Relaxed point defects in Rh7Ir3 (C2/m)

Each is one defect in a periodic cell, named by the atoms that it adds and removes. Nearby atoms may have rearranged, and its site needn't be the most stable one. Unless it was free, the lattice is the bulk crystal's, which may come from another functional.

Nb in place of one Rh atom (Ir18NbRh41), relaxed in r2SCAN:
60
Lattice="5.8214 -5.7164 5.2889 11.6429 0 10.5779 -2.1025 0 10.5778" pbc="T T T"
Ir 3.169 -1.902 4.757
Rh 4.236 -3.794 6.348
Rh 6.874 -3.806 6.871
Rh 2.659 -1.904 7.41
Ir 5.306 -5.714 7.929
Ir 5.294 -1.901 7.939
Rh 7.943 -5.714 8.456
Rh 7.914 -1.881 8.472
Rh 3.733 -3.807 9
Rh 6.387 -3.833 9.511
Ir 8.991 -3.809 10.046
Ir 2.115 -1.907 10.048
Rh 4.776 -5.714 10.58
Rh 4.782 -1.903 10.58
Ir 7.446 -5.714 11.112
Ir 7.435 -1.908 11.111
Rh 10.055 -5.714 11.637
Rh 3.184 -3.808 11.637
Rh 10.057 -1.918 11.636
Rh 12.684 -5.714 12.157
Rh 5.823 -3.809 12.165
Rh 12.696 -1.906 12.16
Rh 8.48 -3.807 12.699
Rh 1.602 -1.901 12.695
Ir 4.249 -5.714 13.228
Ir 11.116 -3.811 13.228
Ir 4.247 -1.908 13.222
Rh 6.879 -1.882 13.734
Rh 6.889 -5.714 13.755
Rh 13.736 -3.831 13.761
Rh 9.544 -5.714 14.291
Rh 2.669 -3.805 14.285
Rh 9.553 -1.905 14.289
Rh 12.183 -5.714 14.814
Rh 5.32 -3.83 14.83
Rh 12.209 -1.879 14.8
Ir 14.804 -5.714 15.344
Ir 7.936 -3.804 15.336
Rh 17.425 -5.714 15.865
Rh 10.604 -3.809 15.869
Rh 3.727 -1.904 15.865
Ir 6.375 -5.714 16.388
Ir 13.257 -3.803 16.4
Ir 6.381 -1.902 16.395
Nb 9.02 -5.714 16.93
Rh 9.005 -1.904 16.926
Rh 11.655 -5.714 17.457
Rh 11.645 -1.903 17.454
Rh 14.339 -5.714 17.991
Rh 7.423 -3.811 17.985
Ir 10.068 -3.804 18.511
Rh 12.701 -3.83 19.023
Rh 8.504 -5.714 19.574
Rh 8.49 -1.907 19.573
Rh 11.132 -5.714 20.098
Rh 11.142 -1.882 20.119
Ir 13.755 -5.714 20.625
Rh 9.548 -3.808 21.154
Ir 12.203 -3.809 21.685
Rh 13.251 -5.714 23.275

Nb in place of one Ir atom (Ir17NbRh42), relaxed in r2SCAN:
60
Lattice="5.8214 -5.7164 5.2889 11.6429 0 10.5779 -2.1025 0 10.5778" pbc="T T T"
Ir 3.168 -1.906 4.755
Rh 4.235 -3.804 6.344
Rh 6.865 -3.81 6.871
Rh 2.657 -1.903 7.41
Ir 5.301 -5.713 7.932
Ir 5.28 -1.883 7.944
Rh 7.936 -5.714 8.465
Rh 7.932 -1.903 8.461
Rh 3.748 -3.834 8.985
Rh 6.369 -3.808 9.522
Ir 8.991 -3.805 10.044
Ir 2.119 -1.906 10.051
Rh 4.783 -5.714 10.588
Rh 4.774 -1.906 10.581
Ir 7.434 -5.714 11.111
Ir 7.436 -1.916 11.111
Rh 10.045 -5.714 11.631
Rh 3.185 -3.809 11.64
Rh 10.057 -1.908 11.634
Rh 12.693 -5.714 12.158
Rh 5.817 -3.804 12.166
Rh 12.687 -1.901 12.16
Rh 8.479 -3.809 12.698
Rh 1.605 -1.911 12.694
Ir 4.253 -5.714 13.227
Ir 11.102 -3.829 13.233
Ir 4.239 -1.885 13.209
Rh 6.883 -5.714 13.748
Rh 13.753 -3.809 13.75
Rh 6.889 -1.903 13.749
Rh 9.545 -5.714 14.291
Rh 2.685 -3.827 14.302
Rh 9.57 -1.878 14.274
Rh 12.186 -5.714 14.816
Rh 5.315 -3.806 14.816
Rh 12.19 -1.903 14.811
Ir 14.78 -5.714 15.332
Ir 7.94 -3.807 15.341
Rh 3.726 -5.714 15.865
Rh 10.596 -3.806 15.871
Rh 3.721 -1.903 15.864
Nb 6.389 -5.714 16.407
Ir 13.258 -3.796 16.4
Ir 6.384 -1.906 16.396
Rh 9.014 -5.714 16.932
Rh 9.007 -1.903 16.929
Rh 11.677 -5.714 17.451
Rh 11.638 -1.907 17.455
Rh 14.31 -5.714 17.977
Rh 7.427 -3.801 17.983
Ir 10.06 -3.827 18.498
Rh 12.71 -3.81 19.038
Rh 8.492 -5.714 19.575
Rh 8.508 -1.885 19.592
Rh 11.136 -5.714 20.095
Rh 11.138 -1.904 20.106
Ir 13.756 -5.714 20.625
Rh 9.543 -3.809 21.154
Ir 12.206 -3.807 21.685
Rh 13.256 -5.714 23.277
